Relaxed crystal structures

NiMoO(PO4)2 (Pnma), relaxed in r2SCAN+U:
{"group": "Pnma", "cell": {"a": 13.839, "b": 6.343, "c": 7.721}, "sites": [["Ni", "4a", 0, 0, 0], ["Mo", "4c", 0.1291, 0.25, 0.3582], ["P", "4c", 0.3232, 0.25, 0.3691], ["P", "4c", 0.439, 0.25, 0.8444], ["O", "4c", 0.0255, 0.25, 0.5321], ["O", "4c", 0.0644, 0.25, 0.1632], ["O", "4c", 0.2411, 0.25, 0.5145], ["O", "4c", 0.2452, 0.25, 0.2157], ["O", "4c", 0.4692, 0.25, 0.6562], ["O", "8d", 0.1234, 0.555, 0.3824], ["O", "8d", 0.1201, 0.5486, 0.8684]]}

NiTi(PO4)2 (C2/m), relaxed in r2SCAN+U:
{"group": "C2/m", "cell": {"a": 7.872, "b": 5.239, "c": 6.29, "beta": 91.64}, "sites": [["Ni", "2a", 0, 0, 0], ["Ti", "2c", 0, 0, 0.5], ["P", "4i", 0.3478, 0, 0.2496], ["O", "4i", 0.2483, 0, 0.0447], ["O", "4i", 0.2348, 0, 0.4452], ["O", "8j", 0.4648, 0.2416, 0.2686]]}

NiTi(PO4)2 (R3), relaxed in r2SCAN+U:
{"group": "R3", "cell": {"a": 8.543, "c": 20.364}, "sites": [["Ni", "3a", 0, 0, 0], ["Ni", "3a", 0, 0, 0.1381], ["Ni", "3a", 0, 0, 0.4992], ["Ti", "3a", 0, 0, 0.3527], ["Ti", "3a", 0, 0, 0.6427], ["Ti", "3a", 0, 0, 0.8556], ["P", "9b", 0.0379, 0.3698, 0.4149], ["P", "9b", 0.0387, 0.6672, 0.9121], ["O", "9b", 0.0044, 0.1935, 0.8096], ["O", "9b", 0.0062, 0.8139, 0.3073], ["O", "9b", 0.0177, 0.1804, 0.4236], ["O", "9b", 0.0196, 0.8374, 0.9234], ["O", "9b", 0.1304, 0.6678, 0.8504], ["O", "9b", 0.1592, 0.4668, 0.3556], ["O", "9b", 0.1641, 0.6735, 0.2425], ["O", "9b", 0.1659, 0.4764, 0.7357]]}

NiTi(PO4)2 (P21/m), relaxed in r2SCAN+U:
{"group": "P2_1/m", "cell": {"a": 9.825, "b": 5.795, "c": 4.815, "beta": 88.96}, "sites": [["Ni", "2e", 0.2726, 0.25, 0.9514], ["Ti", "2e", 0.7728, 0.25, 0.5409], ["P", "2e", 0.0951, 0.25, 0.4237], ["P", "2e", 0.5924, 0.25, 0.1203], ["O", "2e", 0.1073, 0.25, 0.7326], ["O", "2e", 0.6323, 0.25, 0.8113], ["O", "2e", 0.4423, 0.25, 0.1638], ["O", "2e", 0.9435, 0.25, 0.3461], ["O", "4f", 0.1687, 0.0412, 0.2784], ["O", "4f", 0.6681, 0.0482, 0.271]]}

LiNiTi(PO4)2 (P21/m), relaxed in r2SCAN+U:
{"group": "P2_1/m", "cell": {"a": 9.892, "b": 5.89, "c": 4.814, "beta": 87.49}, "sites": [["Li", "2a", 0, 0, 0], ["Ni", "2e", 0.2821, 0.25, 0.9463], ["Ti", "2e", 0.7592, 0.25, 0.5293], ["P", "2e", 0.093, 0.25, 0.408], ["P", "2e", 0.5871, 0.25, 0.1155], ["O", "2e", 0.1002, 0.25, 0.7241], ["O", "2e", 0.6174, 0.25, 0.8019], ["O", "2e", 0.4382, 0.25, 0.1838], ["O", "2e", 0.9452, 0.25, 0.3101], ["O", "4f", 0.1604, 0.0413, 0.2621], ["O", "4f", 0.6643, 0.0468, 0.2508]]}

Ni2TiSi2O8 (P21/c), relaxed in r2SCAN+U:
{"group": "P2_1/c", "cell": {"a": 5.806, "b": 4.727, "c": 10.226, "beta": 87}, "sites": [["Ti", "2a", 0, 0, 0], ["Ni", "4e", 0.2681, 0.9964, 0.2697], ["Si", "4e", 0.2494, 0.4267, 0.0916], ["O", "4e", 0.223, 0.7669, 0.0905], ["O", "4e", 0.2361, 0.2179, 0.4452], ["O", "4e", 0.0128, 0.2545, 0.1554], ["O", "4e", 0.4527, 0.3061, 0.1743]]}

Ni2TiSi2O8 (P-1), relaxed in r2SCAN+U:
{"group": "P-1", "cell": {"a": 4.767, "b": 5.79, "c": 10.114, "alpha": 88.76, "beta": 90.28, "gamma": 89.09}, "sites": [["Ni", "1a", 0, 0, 0], ["Ni", "1f", 0.5, 0, 0.5], ["Ni", "2i", 0.012, 0.7484, 0.7306], ["Ti", "2i", 0.4977, 0.7342, 0.2281], ["Si", "2i", 0.0686, 0.2468, 0.5932], ["Si", "2i", 0.4429, 0.2472, 0.093], ["O", "2i", 0.1818, 0.2347, 0.4447], ["O", "2i", 0.2671, 0.7613, 0.388], ["O", "2i", 0.212, 0.4495, 0.6817], ["O", "2i", 0.2487, 0.0318, 0.6697], ["O", "2i", 0.2811, 0.0235, 0.1646], ["O", "2i", 0.3129, 0.4657, 0.1751], ["O", "2i", 0.2229, 0.7633, 0.9036], ["O", "2i", 0.3163, 0.2409, 0.942]]}

Ni2TiSi2O8 (C2/m), relaxed in r2SCAN+U:
{"group": "I2/m", "cell": {"a": 5.584, "b": 5.663, "c": 8.112, "beta": 94.12}, "sites": [["Ti", "2a", 0, 0, 0], ["Ni", "4f", 0.25, 0.25, 0.75], ["Si", "4i", 0.7322, 0, 0.623], ["O", "4i", 0.9833, 0, 0.7517], ["O", "4i", 0.5048, 0, 0.7338], ["O", "8j", 0.2374, 0.2577, 0.0095]]}

NiFe2Si2O8 (P21/c), relaxed in r2SCAN+U:
{"group": "P2_1/c", "cell": {"a": 5.795, "b": 4.768, "c": 10.125, "beta": 88.82}, "sites": [["Ni", "2a", 0, 0, 0], ["Fe", "4e", 0.2608, 0.9911, 0.2722], ["Si", "4e", 0.2467, 0.4368, 0.0931], ["O", "4e", 0.2359, 0.7724, 0.1036], ["O", "4e", 0.2374, 0.1828, 0.4433], ["O", "4e", 0.0258, 0.2656, 0.1661], ["O", "4e", 0.4547, 0.2998, 0.1793]]}

NiCr2Si2O8 (P21/c), relaxed in r2SCAN+U:
{"group": "P2_1/c", "cell": {"a": 5.65, "b": 4.722, "c": 10.103, "beta": 88.12}, "sites": [["Ni", "2a", 0, 0, 0], ["Cr", "4e", 0.2551, 0.9953, 0.2672], ["Si", "4e", 0.2546, 0.4359, 0.0913], ["O", "4e", 0.2424, 0.7743, 0.1023], ["O", "4e", 0.2392, 0.1823, 0.4415], ["O", "4e", 0.0269, 0.2614, 0.168], ["O", "4e", 0.4641, 0.2893, 0.1767]]}

Ni2TiSi2O8 (Pc), relaxed in r2SCAN+U:
{"group": "Pc", "cell": {"a": 5.777, "b": 4.778, "c": 10.114, "beta": 91.24}, "sites": [["Ni", "2a", 0.485, 0.2424, 0.004], ["Ni", "2a", 0.2423, 0.26, 0.2762], ["Ti", "2a", 0.7608, 0.2435, 0.7343], ["Si", "2a", 0.249, 0.1957, 0.5974], ["Si", "2a", 0.7422, 0.321, 0.4114], ["O", "2a", 0.0313, 0.0649, 0.6829], ["O", "2a", 0.2563, 0.0653, 0.4509], ["O", "2a", 0.2579, 0.4705, 0.1048], ["O", "2a", 0.4747, 0.0321, 0.6728], ["O", "2a", 0.5267, 0.4988, 0.3396], ["O", "2a", 0.7328, 0.014, 0.8967], ["O", "2a", 0.7351, 0.4291, 0.5641], ["O", "2a", 0.9453, 0.4655, 0.325]]}

LiNi2TiSi2O8 (Pc), relaxed in r2SCAN+U:
{"group": "Pc", "cell": {"a": 5.887, "b": 4.733, "c": 10.243, "beta": 90.84}, "sites": [["Li", "2a", 0.99, 0.2493, 0.002], ["Ni", "2a", 0.4789, 0.2464, 0.0058], ["Ni", "2a", 0.2261, 0.2576, 0.2791], ["Ti", "2a", 0.7367, 0.2386, 0.731], ["Si", "2a", 0.2321, 0.1885, 0.5979], ["Si", "2a", 0.729, 0.3237, 0.4124], ["O", "2a", 0.0197, 0.0463, 0.6764], ["O", "2a", 0.2337, 0.0459, 0.4529], ["O", "2a", 0.2349, 0.4716, 0.1009], ["O", "2a", 0.4556, 0.0343, 0.6707], ["O", "2a", 0.51, 0.4849, 0.3415], ["O", "2a", 0.7265, 0.0165, 0.9106], ["O", "2a", 0.7273, 0.4596, 0.5596], ["O", "2a", 0.9398, 0.4729, 0.3364]]}

Ni2TiSi2O8 (P21), relaxed in r2SCAN+U:
{"group": "P2_1", "cell": {"a": 4.768, "b": 10.131, "c": 5.764, "beta": 89.99}, "sites": [["Ni", "2a", 0.243, 0.004, 0.2381], ["Ni", "2a", 0.2602, 0.2764, 0.9936], ["Ti", "2a", 0.2431, 0.7338, 0.5084], ["Si", "2a", 0.8043, 0.0972, 0.9918], ["Si", "2a", 0.6778, 0.9119, 0.503], ["O", "2a", 0.937, 0.1809, 0.7725], ["O", "2a", 0.9349, 0.9511, 0.0119], ["O", "2a", 0.47, 0.1047, 0.0063], ["O", "2a", 0.9655, 0.1741, 0.2184], ["O", "2a", 0.5056, 0.8406, 0.2855], ["O", "2a", 0.013, 0.8971, 0.4914], ["O", "2a", 0.568, 0.0641, 0.4881], ["O", "2a", 0.5269, 0.8248, 0.7051]]}

NiTi(PO4)2 (C2/m), relaxed in r2SCAN:
{"group": "C2/m", "cell": {"a": 7.872, "b": 5.24, "c": 6.244, "beta": 91.63}, "sites": [["Ni", "2a", 0, 0, 0], ["Ti", "2c", 0, 0, 0.5], ["P", "4i", 0.3476, 0, 0.2482], ["O", "4i", 0.2477, 0, 0.042], ["O", "4i", 0.2344, 0, 0.4451], ["O", "8j", 0.4649, 0.2414, 0.2676]]}

NiTi(PO4)2 (Pnnm), relaxed in r2SCAN+U:
{"group": "Pnnm", "cell": {"a": 7.9, "b": 6.276, "c": 5.228}, "sites": [["Ni", "2a", 0, 0, 0], ["Ti", "2c", 0, 0.5, 0], ["P", "4g", 0.3453, 0.229, 0], ["O", "4g", 0.2423, 0.0299, 0], ["O", "4g", 0.2362, 0.4315, 0], ["O", "8h", 0.4629, 0.2325, 0.2418]]}

NiTi(PO4)2 (P21/c), relaxed in r2SCAN+U:
{"group": "P2_1/n", "cell": {"a": 4.795, "b": 8.605, "c": 6.481, "beta": 93.21}, "sites": [["Ni", "2a", 0, 0, 0], ["Ti", "2d", 0, 0, 0.5], ["P", "4e", 0.4682, 0.1763, 0.251], ["O", "4e", 0.7761, 0.1213, 0.2835], ["O", "4e", 0.4444, 0.3584, 0.2401], ["O", "4e", 0.3355, 0.1159, 0.0534], ["O", "4e", 0.3138, 0.1247, 0.442]]}
